Relaxed point defects in GeSn3O8 (P21/c)

Each is one defect in a periodic cell, named by the atoms that it adds and removes. Nearby atoms may have rearranged, and its site needn't be the most stable one. Unless it was free, the lattice is the bulk crystal's, which may come from another functional.

Ge in place of one O atom (Ge9O63Sn24, charge +6), loosely relaxed in r2SCAN:
96
Lattice="5.6072 -9.3682 -0.0072 -5.6072 -9.3682 0.0072 -4.2847 0 -10.3628" pbc="T T T"
Ge -4.242 -13.738 -10.356
Sn -7.052 -11.725 -10.331
Sn -6.681 -6.944 -10.312
Ge -4.346 -0.512 -10.339
O -5.765 -13.224 -9.559
O -5.787 -8.561 -9.589
O 0.403 -8.37 -9.627
O -3.134 -8.109 -9.568
O -5.819 -3.802 -9.599
O -3.139 -3.288 -9.601
O -3.046 -12.76 -9.499
O -4.298 -15.288 -8.854
O -4.307 -10.327 -8.678
O -4.354 -5.636 -8.739
O -1.504 -10.779 -8.576
O 1.271 -10.387 -8.617
O -1.495 -6.277 -8.61
O -7.176 -6.223 -8.552
O -7.146 -10.899 -8.513
Sn -5.922 -14.179 -7.731
Sn -3.157 -11.683 -7.695
Sn -5.893 -9.49 -7.728
Sn -3.212 -7.085 -7.75
Sn -5.89 -4.719 -7.728
Sn -3.167 -2.452 -7.702
Sn -0.262 -9.43 -7.633
Sn -3.057 -16.314 -7.444
O -7.654 -8.604 -7.083
O -2.01 -13.228 -7.036
O -1.964 -8.511 -6.993
O -2.015 -3.95 -7.048
O -4.801 -12.668 -6.897
O -4.847 -7.968 -6.879
O 0.776 -12.637 -6.844
O 0.855 -7.922 -6.835
O -0.591 -15.16 -5.987
O -3.482 -6.11 -5.959
O -0.518 -5.806 -5.973
O -3.462 -10.755 -5.914
O 2.147 -10.808 -5.946
O -6.138 -10.461 -5.948
O -0.525 -10.446 -5.904
O -3.485 -15.353 -5.805
Sn -2.109 -13.949 -5.156
Ge -4.942 -11.698 -5.18
Ge 0.68 -11.724 -5.166
Sn -2.151 -9.354 -5.159
Ge -4.946 -7.049 -5.213
Sn -2.129 -4.744 -5.2
Sn -2.161 -0.07 -5.203
Ge 0.662 -7.031 -5.12
O -6.448 -8.013 -4.498
O -0.809 -3.31 -4.477
O -3.735 -12.908 -4.403
O -0.789 -12.638 -4.383
O -3.762 -8.284 -4.376
O 1.905 -8.28 -4.375
O -0.798 -7.983 -4.416
O -3.73 -3.647 -4.432
O 0.583 -10.827 -3.485
O -5.119 -6.146 -3.499
O 0.561 -6.084 -3.482
O -5.083 -10.755 -3.441
O 3.332 -10.235 -3.364
O -2.292 -5.599 -3.381
O -2.315 -14.831 -3.348
O -2.251 -10.156 -3.305
Sn -1.238 -16.392 -2.818
Sn 1.637 -14.049 -2.714
Sn 1.603 -4.522 -2.656
Sn -1.142 -2.389 -2.703
Sn -1.063 -11.635 -2.603
Sn 1.645 -9.363 -2.61
Sn -3.936 -9.274 -2.59
Sn -1.039 -7.022 -2.639
O 2.852 -12.691 -1.8
O -2.699 -12.545 -1.796
O 2.922 -7.97 -1.77
O 0.104 -13.164 -1.693
O -2.719 -7.826 -1.728
O 0.06 -3.642 -1.676
O 0.078 -8.448 -1.647
O -5.494 -8.249 -1.509
O 4.325 -10.729 -0.876
O -1.065 -5.884 -0.884
O -1.287 -15.379 -0.835
O 1.513 -10.311 -0.765
O 1.483 -5.421 -0.8
O -1.122 -10.76 -0.737
O -4.046 -10.141 -0.652
O 1.333 -15.218 -0.611
Ge -0.032 -16.389 -0.098
Sn 2.489 -6.944 -0.119
Sn 2.774 -11.744 -0.007
Ge 0.028 -9.45 0.001
Ge 0.001 -4.56 -0.008

Ge in place of one O atom (Ge9O63Sn24, charge +5, atomic moments summing to 0.7 μB), loosely relaxed in r2SCAN:
96
Lattice="5.6072 -9.3682 -0.0072 -5.6072 -9.3682 0.0072 -4.2847 0 -10.3628" pbc="T T T"
Ge -4.157 -16.477 -10.34
Sn -7.066 -11.718 -10.338
Sn -6.762 -6.959 -10.318
O 0.122 -8.374 -9.688
O -5.797 -13.218 -9.579
O -5.785 -8.541 -9.589
O -3.127 -8.096 -9.579
O -5.82 -3.818 -9.61
O -3.155 -3.281 -9.606
O -3.097 -12.747 -9.524
O -4.301 -15.195 -8.803
O -4.306 -10.311 -8.674
O -4.338 -5.611 -8.71
O -1.501 -10.812 -8.575
O 1.306 -10.279 -8.649
O -1.503 -6.259 -8.572
O -7.147 -10.891 -8.516
O -7.154 -6.204 -8.535
Sn -3.226 -7.077 -7.76
Sn -5.933 -14.155 -7.732
Sn -3.169 -11.694 -7.709
Sn -5.9 -9.478 -7.733
Sn -0.292 -9.394 -7.687
Sn -5.899 -4.708 -7.732
Sn -3.186 -2.424 -7.725
Sn -3.064 -16.315 -7.474
O -7.646 -8.591 -7.063
O -2.027 -13.238 -7.034
O -1.995 -8.517 -7.006
O -2.03 -3.925 -7.044
O -4.813 -12.654 -6.894
O 0.761 -12.606 -6.866
O -4.858 -7.954 -6.879
O 0.831 -7.894 -6.871
O -0.563 -15.132 -5.97
O -0.501 -5.771 -5.957
O -3.44 -10.783 -5.907
O 2.169 -10.818 -5.944
O -6.116 -10.443 -5.942
O -0.498 -10.406 -5.93
O -3.468 -6.127 -5.947
O -3.45 -15.394 -5.792
Ge -4.936 -11.71 -5.176
Ge 0.679 -11.71 -5.173
Sn -2.141 -9.358 -5.169
Ge -4.944 -7.051 -5.206
Sn -2.142 -4.736 -5.2
Sn -2.15 -0.065 -5.193
Sn -2.108 -13.96 -5.147
Ge 0.661 -7.032 -5.131
O -6.456 -7.992 -4.481
O -0.825 -3.298 -4.486
O -3.753 -12.951 -4.396
O -0.813 -12.601 -4.409
O -3.774 -8.313 -4.39
O 1.874 -8.319 -4.403
O -0.819 -7.959 -4.428
O -3.758 -3.663 -4.428
O 0.586 -10.821 -3.49
O -5.085 -6.165 -3.485
O 0.587 -6.114 -3.471
O -5.073 -10.78 -3.442
O 3.348 -10.238 -3.355
O -2.269 -5.578 -3.368
O -2.258 -14.822 -3.316
O -2.243 -10.161 -3.316
Sn -1.184 -16.389 -2.764
Sn 1.643 -14.059 -2.681
Sn -1.127 -2.41 -2.697
Sn -1.057 -11.634 -2.599
Sn 1.655 -9.357 -2.613
Sn -3.932 -9.296 -2.595
Sn -1.034 -7.02 -2.628
Sn 1.633 -4.57 -2.627
O 2.851 -12.68 -1.813
O -2.711 -12.533 -1.805
O 2.896 -7.919 -1.811
O -2.736 -7.829 -1.753
O 0.079 -13.152 -1.707
O 0.064 -8.474 -1.668
O 0.058 -3.708 -1.684
O -5.518 -8.312 -1.512
O 4.325 -10.774 -0.875
O -1.15 -15.437 -0.761
O 1.52 -10.299 -0.762
O -1.06 -5.94 -0.842
O 1.535 -5.467 -0.759
O 1.38 -15.113 -0.661
O -1.136 -10.741 -0.739
O -4.075 -10.173 -0.677
Sn 2.606 -6.996 -0.067
Ge 0.005 -13.79 -0.013
Sn 2.757 -11.769 -0.01
Ge 0.026 -9.434 -0.002
Ge 0.018 -4.604 0
Ge -0.105 -0.452 -0.027

Sn in place of one O atom (Ge8O63Sn25, charge +2), loosely relaxed in r2SCAN:
96
Lattice="5.6072 -9.3682 -0.0072 -5.6072 -9.3682 0.0072 -4.2847 0 -10.3628" pbc="T T T"
Sn -6.914 -6.926 -10.318
Ge -4.081 -0.834 -10.254
Sn -4.071 -17.123 -10.223
O -3.221 -3.167 -9.654
O -5.791 -13.257 -9.601
O -3.151 -12.712 -9.57
O -5.841 -8.525 -9.627
O -3.225 -7.995 -9.596
O -5.845 -3.809 -9.63
O -0.34 -8.301 -9.48
O -4.302 -15 -8.67
O -4.338 -10.267 -8.67
O -4.307 -5.502 -8.673
O -7.198 -10.854 -8.575
O -1.573 -10.843 -8.551
O 1.152 -10.492 -8.467
O -7.08 -6.147 -8.475
O -1.618 -6.111 -8.539
Sn -5.948 -9.428 -7.768
Sn -3.264 -7.034 -7.765
Sn -5.917 -14.153 -7.721
Sn -3.231 -11.71 -7.744
Sn -0.376 -9.372 -7.731
Sn -5.916 -4.652 -7.731
Sn -3.167 -2.433 -7.659
Sn -3.101 -16.301 -7.582
O -7.688 -8.585 -7.071
O -2.047 -13.195 -7.016
O -2.06 -8.497 -6.999
O -1.992 -3.885 -7.005
O -4.859 -12.613 -6.885
O -4.903 -7.897 -6.903
O 0.797 -7.891 -6.868
O 0.792 -12.643 -6.792
O -0.532 -15.06 -5.959
O -6.125 -10.412 -5.974
O -3.441 -10.79 -5.921
O 2.218 -10.838 -5.866
O -0.483 -10.379 -5.931
O -3.453 -6.106 -5.94
O -0.489 -5.74 -5.924
O -3.422 -15.433 -5.822
Sn -2.11 -13.97 -5.155
Ge -4.945 -11.698 -5.188
Ge 0.689 -11.694 -5.15
Sn -2.134 -9.363 -5.183
Ge -4.953 -7.004 -5.212
Sn -2.141 -4.721 -5.17
Sn -2.137 -0.014 -5.188
Ge 0.667 -7.041 -5.15
O -6.488 -7.903 -4.534
O -0.846 -3.266 -4.481
O -3.775 -12.983 -4.412
O -0.821 -12.576 -4.42
O -3.777 -8.316 -4.446
O 1.85 -8.335 -4.41
O -0.834 -7.939 -4.433
O -3.753 -3.658 -4.399
O -5.061 -10.791 -3.516
O 0.622 -10.81 -3.464
O -5.062 -6.089 -3.544
O 0.6 -6.135 -3.465
O -2.219 -10.194 -3.352
O -2.251 -14.844 -3.34
O 3.402 -10.162 -3.328
O -2.239 -5.552 -3.34
Sn -1.116 -16.349 -2.737
Sn -3.914 -9.31 -2.653
Sn -1.094 -2.361 -2.674
Sn 1.662 -14.037 -2.629
Sn -1.02 -11.653 -2.592
Sn 1.693 -9.317 -2.587
Sn -1.035 -7.016 -2.607
Sn 1.654 -4.599 -2.623
O 2.837 -12.573 -1.856
O -5.491 -8.314 -1.875
O -2.621 -12.648 -1.824
O -2.712 -7.858 -1.787
O 2.873 -7.823 -1.827
O 0.047 -13.183 -1.693
O 0.055 -8.483 -1.693
O 0.041 -3.763 -1.719
O -3.935 -10.496 -0.959
O -1.065 -5.991 -0.784
O -1.194 -1.482 -0.804
O -1.021 -15.547 -0.688
O 1.537 -14.934 -0.737
O -1.08 -10.75 -0.742
O 1.555 -10.216 -0.726
O 1.555 -5.446 -0.724
Ge 0.041 -13.977 0
Sn -2.689 -11.799 0.003
Sn 2.743 -11.743 -0.013
Ge 0.003 -9.381 -0.003
Sn 2.656 -6.983 -0.007
Ge -0.002 -4.614 -0.003

Sn in place of one O atom (Ge8O63Sn25, charge +4), loosely relaxed in r2SCAN:
96
Lattice="5.6072 -9.3682 -0.0072 -5.6072 -9.3682 0.0072 -4.2847 0 -10.3628" pbc="T T T"
Sn -1.495 -7.019 -10.362
Sn -1.496 -11.717 -10.348
Ge -4.296 -9.39 -10.322
O -5.876 -8.431 -9.652
O -3.118 -17.276 -9.59
O -5.81 -13.282 -9.602
O -3.15 -12.712 -9.611
O -0.217 -8.531 -9.612
O -3.173 -8.003 -9.591
O -5.837 -3.851 -9.643
O -3.196 -3.345 -9.604
Sn -7.494 -9.344 -8.923
O -4.291 -14.896 -8.631
O -4.336 -10.252 -8.604
O 1.504 -10.145 -8.627
O -4.325 -5.549 -8.633
O -1.481 -10.919 -8.482
O -7.13 -6.168 -8.504
O -1.478 -6.234 -8.507
O -7.074 -11.172 -8.444
Sn -3.232 -11.81 -7.798
Sn -3.182 -6.985 -7.783
Sn -5.967 -4.696 -7.76
Sn -3.22 -16.263 -7.663
Sn -5.925 -14.114 -7.706
Sn -0.308 -9.399 -7.74
Sn -3.267 -2.545 -7.72
O -7.589 -8.504 -7.078
O -2.059 -13.246 -6.981
O -2.065 -8.555 -7.005
O -2.084 -4 -7
O 0.675 -12.586 -6.859
Sn -4.828 -9.183 -6.908
O 0.775 -7.887 -6.873
O -4.858 -12.603 -6.836
O -3.493 -10.679 -5.984
O -0.446 -15.101 -5.944
O 2.234 -10.863 -5.941
O -6.054 -10.388 -5.852
O -0.425 -10.356 -5.918
O -3.443 -6.208 -5.897
O -0.452 -5.717 -5.902
O -3.377 -15.487 -5.819
Sn -7.741 -9.373 -5.195
Sn -2.075 -14.034 -5.123
Ge -4.934 -11.779 -5.115
Ge 0.697 -11.703 -5.147
Sn -2.023 -9.351 -5.135
Ge 0.707 -7.036 -5.142
Sn -2.094 -4.73 -5.124
Ge -4.919 -6.881 -4.984
O -3.839 -8.4 -4.482
O -3.744 -13.021 -4.416
O -0.837 -12.558 -4.418
O 1.835 -8.382 -4.421
O -6.451 -7.874 -4.44
O -0.834 -7.889 -4.426
O -3.786 -3.71 -4.445
O -0.847 -3.24 -4.423
O 0.647 -10.836 -3.455
O 0.629 -6.161 -3.452
O -4.944 -10.849 -3.403
O -4.994 -6.117 -3.352
O -2.197 -14.87 -3.299
O -2.194 -10.164 -3.317
O 3.428 -10.169 -3.342
O -2.238 -5.533 -3.299
Sn -1.059 -16.373 -2.556
Sn 1.69 -13.927 -2.589
Sn -3.881 -9.322 -2.557
Sn 1.707 -9.345 -2.567
Sn -1.005 -7.017 -2.577
Sn 1.681 -4.654 -2.607
Sn -1.025 -2.303 -2.593
Sn -1 -11.635 -2.548
O -2.747 -12.506 -1.904
O 2.88 -12.489 -1.844
O 2.881 -7.872 -1.812
O -2.747 -7.807 -1.819
O 0.022 -13.162 -1.684
O -5.553 -8.534 -1.694
O 0.033 -8.534 -1.686
O 0.067 -3.787 -1.705
O -1.052 -6.015 -0.779
O -1.095 -15.459 -0.712
O 1.541 -14.846 -0.746
O -1.188 -10.738 -0.674
O 1.527 -10.245 -0.695
O 1.588 -5.495 -0.705
O -1.114 -1.405 -0.721
O -3.962 -10.141 -0.497
Ge 5.468 -9.39 -0.074
Ge -0.003 -14.067 -0.003
Sn -2.79 -11.954 -0.017
Sn -2.744 -6.79 -0.049
Ge 0.006 -4.67 -0.017

Sn in place of one O atom (Ge8O63Sn25, charge +6), loosely relaxed in r2SCAN:
96
Lattice="5.6072 -9.3682 -0.0072 -5.6072 -9.3682 0.0072 -4.2847 0 -10.3628" pbc="T T T"
Sn -6.84 -11.717 -10.305
Sn -6.716 -6.956 -10.326
Ge -4.085 -1.548 -10.258
O -3.237 -3.082 -9.657
O -5.826 -8.58 -9.604
O -0.254 -8.358 -9.576
O -3.22 -8.011 -9.572
O -5.784 -3.735 -9.624
O -5.741 -13.273 -9.545
O -3.096 -12.814 -9.544
O -4.278 -15.304 -8.784
O -4.304 -10.31 -8.692
O -4.346 -5.552 -8.726
O -1.511 -10.859 -8.567
O 1.372 -10.243 -8.615
O -1.586 -6.152 -8.574
O -7.09 -10.912 -8.501
O -7.129 -6.211 -8.544
Sn -3.19 -11.717 -7.729
Sn -5.867 -9.456 -7.714
Sn -0.327 -9.369 -7.739
Sn -3.229 -7.035 -7.738
Sn -0.302 -4.829 -7.711
Sn -5.89 -4.649 -7.73
Sn -3.09 -2.352 -7.573
Sn -3.003 -16.278 -7.394
O -7.653 -8.613 -7.087
O -2.036 -13.238 -7.046
O -2.02 -8.5 -7.012
O -2.013 -3.923 -7.048
O -4.817 -12.671 -6.887
O 0.8 -12.561 -6.864
O -4.871 -7.907 -6.892
O 0.857 -7.892 -6.867
O -0.587 -15.106 -6.002
O -0.488 -10.381 -5.955
O -3.489 -6.079 -5.953
O -3.456 -10.783 -5.931
O 2.193 -10.776 -5.854
O -6.129 -10.442 -5.944
O -0.525 -5.79 -5.943
O -3.479 -15.343 -5.763
Ge -4.936 -11.704 -5.173
Ge 0.674 -11.67 -5.165
Sn -7.732 -9.385 -5.159
Sn -2.148 -9.367 -5.187
Ge -4.943 -7.017 -5.21
Sn -2.146 -4.726 -5.193
Sn -2.112 -13.923 -5.149
Ge 0.653 -7.034 -5.132
O -6.476 -7.924 -4.532
O -0.835 -3.296 -4.488
O -3.75 -12.919 -4.38
O -0.805 -12.576 -4.425
O -3.777 -8.301 -4.41
O 1.883 -8.284 -4.406
O -0.813 -7.978 -4.437
O -3.749 -3.631 -4.431
O -5.087 -10.79 -3.457
O 0.597 -10.803 -3.474
O -5.113 -6.104 -3.54
O 0.567 -6.092 -3.459
O -2.285 -5.583 -3.371
O -2.264 -14.762 -3.323
O -2.253 -10.176 -3.328
O 3.357 -10.172 -3.319
Sn -1.211 -16.341 -2.801
Sn 1.638 -14.051 -2.708
Sn -1.059 -7.039 -2.665
Sn -1.167 -2.379 -2.724
Sn -1.043 -11.646 -2.617
Sn -3.954 -9.307 -2.619
Sn 1.644 -9.3 -2.617
Sn 1.628 -4.54 -2.62
O 2.847 -12.676 -1.816
O -2.671 -12.538 -1.761
O -5.556 -8.323 -1.773
O 2.836 -7.822 -1.841
O 0.105 -13.2 -1.684
O 0.051 -8.442 -1.662
O -2.724 -7.866 -1.741
O 0.077 -3.604 -1.638
O -1.082 -5.908 -0.892
O -1.205 -15.404 -0.784
O -1.018 -10.744 -0.766
O 4.36 -10.745 -0.84
O -3.977 -10.204 -0.666
O 1.568 -10.21 -0.748
O 1.521 -5.391 -0.724
O 1.38 -15.279 -0.622
Sn 2.562 -6.974 -0.053
Sn -0.018 -16.814 -0.002
Ge 0.03 -13.943 -0.014
Sn 2.697 -11.738 -0.034
Ge 0.046 -9.389 0
Ge -0.034 -4.649 -0.029

Sn in place of one O atom (Ge8O63Sn25, charge +5, atomic moments summing to 0.8 μB), loosely relaxed in r2SCAN:
96
Lattice="5.6072 -9.3682 -0.0072 -5.6072 -9.3682 0.0072 -4.2847 0 -10.3628" pbc="T T T"
Sn -4.191 -16.973 -10.3
Sn -6.84 -11.716 -10.308
Sn -6.813 -6.96 -10.335
Ge -4.091 -1.6 -10.261
O -3.223 -3.111 -9.653
O -5.761 -13.273 -9.574
O -5.83 -8.548 -9.605
O -0.277 -8.378 -9.575
O -3.213 -8 -9.582
O -5.77 -3.718 -9.63
O -3.123 -12.78 -9.549
O -4.291 -15.184 -8.748
O -4.313 -10.293 -8.691
O -4.335 -5.534 -8.706
O -1.52 -10.864 -8.565
O 1.35 -10.286 -8.618
O -1.585 -6.15 -8.564
O -7.098 -10.902 -8.504
O -7.126 -6.172 -8.54
Sn -0.341 -9.371 -7.753
Sn -5.901 -14.188 -7.716
Sn -3.202 -11.714 -7.733
Sn -5.881 -9.438 -7.722
Sn -3.233 -7.034 -7.748
Sn -5.899 -4.639 -7.733
Sn -3.09 -2.354 -7.571
Sn -3.04 -16.279 -7.461
O -7.657 -8.592 -7.081
O -2.036 -13.22 -7.032
O -2.03 -8.503 -7.013
O -2.008 -3.919 -7.041
O -4.832 -12.651 -6.886
O 0.804 -12.566 -6.854
O -4.875 -7.9 -6.893
O 0.838 -7.888 -6.885
O -0.559 -15.085 -5.994
O -0.483 -10.378 -5.958
O -3.454 -10.781 -5.931
O 2.197 -10.775 -5.851
O -6.129 -10.427 -5.944
O -3.474 -6.091 -5.948
O -0.514 -5.773 -5.94
O -3.455 -15.374 -5.78
Ge -4.936 -11.706 -5.18
Ge 0.676 -11.675 -5.157
Sn -7.733 -9.363 -5.161
Sn -2.145 -9.365 -5.188
Ge -4.946 -7.011 -5.208
Sn -2.15 -4.727 -5.188
Sn -2.105 -13.948 -5.145
Ge 0.655 -7.029 -5.14
O -6.482 -7.906 -4.523
O -0.838 -3.293 -4.492
O -3.754 -12.941 -4.387
O -0.813 -12.575 -4.428
O -3.783 -8.309 -4.421
O 1.863 -8.295 -4.414
O -0.821 -7.963 -4.438
O -3.751 -3.636 -4.411
O -5.084 -10.807 -3.464
O 0.595 -10.794 -3.475
O -5.094 -6.102 -3.538
O 0.57 -6.092 -3.461
O -2.271 -5.567 -3.358
O -2.249 -14.777 -3.308
O -2.256 -10.186 -3.337
O 3.359 -10.167 -3.326
Sn -1.167 -16.343 -2.758
Sn 1.638 -14.059 -2.661
Sn -1.059 -7.031 -2.651
Sn -1.168 -2.379 -2.726
Sn -1.038 -11.65 -2.615
Sn -3.958 -9.316 -2.629
Sn 1.649 -9.293 -2.614
Sn 1.639 -4.552 -2.613
O 2.84 -12.645 -1.825
O -2.681 -12.533 -1.772
O -5.558 -8.354 -1.797
O -2.734 -7.871 -1.764
O 2.835 -7.81 -1.85
O 0.068 -13.188 -1.682
O 0.05 -8.44 -1.672
O 0.069 -3.627 -1.637
O -1.097 -5.945 -0.856
O -1.039 -10.713 -0.775
O 4.358 -10.749 -0.842
O -1.114 -15.492 -0.733
O 1.443 -15.125 -0.699
O -3.993 -10.251 -0.687
O 1.557 -10.201 -0.747
O 1.53 -5.419 -0.723
Ge 0.035 -13.979 -0.008
Sn 2.682 -11.735 -0.035
Ge 0.034 -9.366 0
Sn 2.618 -6.99 -0.035
Ge -0.034 -4.684 -0.027
